Relaxed structures: P63/mmc Ru(10-11) on Fd-3m C(100)

3 cells of Ru(10-11) on 6 of C(100), with [2-1-1-3] along [011]; the film is strained by +1.0% and −4.5% in the plane and +1.6% along its normal. The learned potential PET-MAD placed the film on the substrate, for up to three pairs of terminations. DFT then relaxed up to 6 Å on each side of the interface, with the rest of the substrate held and the rest of the film rigid, and the same atoms of each slab alone.

The strained slab of P63/mmc Ru(10-11) alone (Ru36), relaxed in r2SCAN+rVV10:
36
Lattice="-5.0329 0 0 -2.5165 -7.5494 0 0 0 24" pbc="T T F"
Ru -4.801 -5.871 6.741
Ru -3.963 -3.355 6.741
Ru -3.124 -0.839 6.741
Ru -2.293 -6.493 7.017
Ru -1.455 -3.976 7.017
Ru -0.616 -1.459 7.017
Ru -4.172 -7.425 8.73
Ru -3.333 -4.908 8.73
Ru -2.494 -2.392 8.73
Ru -5.868 -5.551 9.018
Ru -5.029 -3.035 9.018
Ru -4.191 -0.518 9.018
Ru -2.674 -6.446 10.805
Ru -1.835 -3.929 10.805
Ru -0.997 -1.413 10.805
Ru -5.233 -7.102 11.131
Ru -4.394 -4.585 11.131
Ru -3.555 -2.069 11.131
Ru -6.231 -5.486 12.866
Ru -5.392 -2.969 12.866
Ru -4.553 -0.453 12.866
Ru -3.752 -6.143 13.197
Ru -2.914 -3.626 13.197
Ru -2.075 -1.11 13.197
Ru -5.597 -7.042 14.973
Ru -4.758 -4.526 14.973
Ru -3.92 -2.01 14.973
Ru -2.269 -5.175 15.266
Ru -1.43 -2.659 15.266
Ru -0.592 -0.142 15.266
Ru -4.159 -6.085 16.993
Ru -3.32 -3.568 16.993
Ru -2.481 -1.052 16.993
Ru -6.693 -6.713 17.258
Ru -5.854 -4.197 17.258
Ru -5.015 -1.68 17.258
